Relaxed point defects in MnFe6Co5 (Cmmm)

Each is one defect in a periodic cell, named by the atoms that it adds and removes. Nearby atoms may have rearranged, and its site needn't be the most stable one. Unless it was free, the lattice is the bulk crystal's, which may come from another functional.

Zr in place of one Mn atom (Co30Fe36Mn5Zr, net moment 169.8 μB), relaxed in r2SCAN:
72
Lattice="-6.0412 -6.0451 5.6935 -6.0412 6.0451 5.6935 -6.0412 6.0451 -5.6935" pbc="T T T"
Co -8.058 4.023 -2.84
Co -4.024 4.023 -2.84
Co -6.041 6.045 -2.8
Fe -8.053 2.039 -1.436
Fe -4.029 2.039 -1.436
Fe -10.068 4.011 -1.436
Fe -6.041 3.999 -1.43
Fe -8.062 6.045 -1.446
Fe -10.068 8.079 -1.436
Mn -8.059 0 0
Mn -4.024 0 0
Zr 0 0 0
Co -10.04 2.036 0
Co -6.041 1.999 0
Co -2.042 2.036 0
Co -8.051 4.044 0
Mn -10.071 6.045 0
Mn -6.041 6.045 0
Co -8.051 8.047 0
Fe -6.041 0 1.447
Fe -8.053 2.039 1.436
Fe -4.029 2.039 1.436
Fe -10.068 4.011 1.436
Fe -6.041 3.999 1.43
Fe -12.082 6.045 1.448
Fe -8.062 6.045 1.446
Fe -10.068 8.079 1.436
Fe -10.016 0 1.504
Fe -2.066 0 1.504
Fe -12.082 2.099 1.481
Fe -12.082 9.991 1.481
Co -6.041 -2 2.834
Co -6.041 2 2.834
Co -8.058 4.023 2.84
Co -4.024 4.023 2.84
Co -14.079 6.045 2.836
Co -10.085 6.045 2.836
Co -6.041 6.045 2.8
Co -8.038 0 2.857
Co -4.044 0 2.857
Co -14.1 2.023 2.853
Co -10.065 2.023 2.853
Co -12.082 4.045 2.86
Co -12.082 8.045 2.86
Fe -6.041 -3.946 4.213
Fe -10.062 0 4.248
Fe -6.041 0 4.246
Fe -6.041 3.946 4.213
Fe -16.058 6.045 4.19
Fe -12.082 6.045 4.246
Fe -8.107 6.045 4.19
Fe -8.056 -2.034 4.257
Fe -12.082 2.046 4.263
Fe -8.056 2.034 4.257
Fe -14.094 4.006 4.257
Fe -10.07 4.006 4.257
Co -10.073 -2.002 5.694
Co -6.041 -1.999 5.694
Mn -8.053 0 5.694
Co -10.073 2.002 5.694
Co -6.041 1.999 5.694
Co -16.082 4.009 5.694
Co -12.082 4.046 5.694
Co -8.083 4.009 5.694
Fe -8.056 -2.034 7.13
Fe -10.062 0 7.139
Fe -12.082 2.046 7.124
Fe -8.056 2.034 7.13
Fe -14.094 4.006 7.13
Fe -10.07 4.006 7.13
Co -14.1 2.023 8.534
Co -10.065 2.023 8.534

Zr in place of one Fe atom (Co30Fe35Mn6Zr, net moment 170.3 μB), relaxed in r2SCAN:
72
Lattice="-6.0412 -6.0451 5.6935 -6.0412 6.0451 5.6935 -6.0412 6.0451 -5.6935" pbc="T T T"
Mn -6.041 6.045 -5.679
Co -8.055 4.033 -2.845
Co -6.041 6.045 -2.848
Co -8.055 8.057 -2.845
Fe -8.036 6.045 -1.467
Fe -8.06 2.047 -1.429
Fe -4.022 2.047 -1.429
Fe -10.064 4.002 -1.446
Fe -6.041 4.027 -1.422
Fe -10.064 8.088 -1.446
Mn -8.059 0 0.006
Mn -4.023 0 0.006
Co -10.069 1.997 -0.002
Co -6.041 2.007 0.008
Co -2.014 1.997 -0.002
Co -8.05 4.04 0.002
Mn -10.013 6.045 -0.043
Mn -6.041 6.045 0.014
Co -8.05 8.05 0.002
Fe -12.082 2.031 1.44
Fe -8.052 2.039 1.439
Fe -4.031 2.039 1.439
Fe -10.042 3.979 1.433
Fe -6.041 4.006 1.437
Zr -12.082 6.045 1.412
Fe -10.042 8.112 1.433
Fe -12.082 10.059 1.44
Fe -10.069 0 1.453
Fe -6.041 0 1.454
Fe -2.013 0 1.453
Fe -8.054 6.045 1.459
Co -10.069 -2.012 2.848
Co -6.041 -2.024 2.84
Co -8.061 0 2.838
Co -4.022 0 2.838
Co -10.069 2.012 2.848
Co -6.041 2.024 2.84
Co -8.052 4.027 2.846
Co -4.031 4.027 2.846
Co -6.041 6.045 2.838
Co -12.082 3.958 2.9
Co -14.159 6.045 2.904
Co -10.006 6.045 2.904
Co -12.082 8.132 2.9
Fe -6.041 -4.03 4.239
Fe -8.06 -2.043 4.248
Fe -10.088 0 4.226
Fe -6.041 0 4.202
Fe -8.06 2.043 4.248
Fe -6.041 4.03 4.239
Fe -12.082 2.018 4.272
Fe -14.102 3.998 4.265
Fe -10.063 3.998 4.265
Fe -16.13 6.045 4.253
Fe -12.082 6.045 4.282
Fe -8.035 6.045 4.253
Co -6.041 -2.089 5.635
Co -6.041 2.089 5.635
Co -10.074 -2.005 5.696
Mn -8.11 0 5.651
Co -10.074 2.005 5.696
Co -16.11 4.048 5.692
Co -12.082 4.038 5.702
Co -8.055 4.048 5.692
Fe -8.082 -2.067 7.126
Fe -12.082 2.039 7.13
Fe -8.082 2.067 7.126
Fe -14.093 4.006 7.133
Fe -10.072 4.006 7.133
Fe -10.07 0 7.153
Co -14.093 2.018 8.54
Co -10.072 2.018 8.54

Zr in place of one Co atom (Co29Fe36Mn6Zr, net moment 171.4 μB), relaxed in r2SCAN:
72
Lattice="-6.0412 -6.0451 5.6935 -6.0412 6.0451 5.6935 -6.0412 6.0451 -5.6935" pbc="T T T"
Co -8.025 4.029 -2.863
Co -4.05 4.029 -2.862
Co -6.038 6.027 -2.829
Co -8.061 8.054 -2.828
Fe -9.979 4.003 -1.508
Fe -8.047 6.043 -1.452
Fe -8.046 2.041 -1.437
Fe -4.03 2.041 -1.437
Fe -6.038 4.01 -1.426
Fe -10.068 8.093 -1.437
Mn -12.079 0.006 0.001
Mn -8.052 0.001 0.001
Mn -4.023 0.001 0.001
Co -10.046 1.982 0.001
Co -6.038 2.008 0.001
Co -2.029 1.982 0.001
Co -8.041 4.042 0.001
Zr -12.078 4.058 0.002
Mn -10.067 6.047 0.001
Co -8.058 8.044 0.001
Co -12.079 8.065 0.001
Fe -6.038 0.007 1.443
Fe -8.046 2.041 1.44
Fe -4.03 2.041 1.439
Fe -6.038 4.011 1.428
Fe -10.068 8.093 1.439
Fe -12.079 10.055 1.431
Fe -10.066 -0.002 1.455
Fe -2.01 -0.002 1.455
Fe -12.079 1.967 1.52
Fe -9.978 4.003 1.511
Fe -8.047 6.043 1.455
Fe -12.079 6.139 1.53
Co -6.038 -2.015 2.805
Co -8.061 0.009 2.833
Co -4.015 0.009 2.833
Co -6.038 2.049 2.829
Co -6.038 6.027 2.831
Co -8.061 8.054 2.83
Co -10.056 2.009 2.866
Co -12.079 4.03 2.891
Co -8.025 4.029 2.865
Co -4.05 4.029 2.865
Co -14.102 6.054 2.863
Co -10.056 6.054 2.863
Co -12.079 8.094 2.867
Fe -6.038 -4.078 4.176
Fe -8.137 -2.042 4.186
Fe -10.07 -0.002 4.242
Fe -6.038 0.094 4.166
Fe -16.107 6.043 4.241
Fe -8.051 6.044 4.241
Fe -12.079 2.041 4.272
Fe -8.049 2.047 4.257
Fe -14.097 4.003 4.268
Fe -10.06 4.003 4.268
Fe -6.038 4.01 4.265
Fe -12.079 6.052 4.253
Co -10.075 -2.003 5.695
Mn -12.079 0.002 5.695
Mn -8.049 0.002 5.695
Co -10.06 1.999 5.695
Co -16.11 4.047 5.695
Co -12.079 4.046 5.695
Co -8.048 4.047 5.695
Fe -10.07 -0.002 7.148
Fe -12.079 2.041 7.117
Fe -8.049 2.047 7.132
Fe -14.097 4.003 7.122
Fe -10.061 4.003 7.121
Fe -8.138 -2.042 7.204
Co -10.056 2.009 8.524
